Relaxed crystal structures

CoNb2O6 (Pbcn), relaxed in r2SCAN+U:
{"group": "Pbcn", "cell": {"a": 14.157, "b": 5.744, "c": 5.046}, "sites": [["Co", "4c", 0, 0.1588, 0.25], ["Nb", "8d", 0.1598, 0.3188, 0.7482], ["O", "8d", 0.0789, 0.1188, 0.907], ["O", "8d", 0.0958, 0.3947, 0.425], ["O", "8d", 0.2445, 0.3753, 0.0773]]}
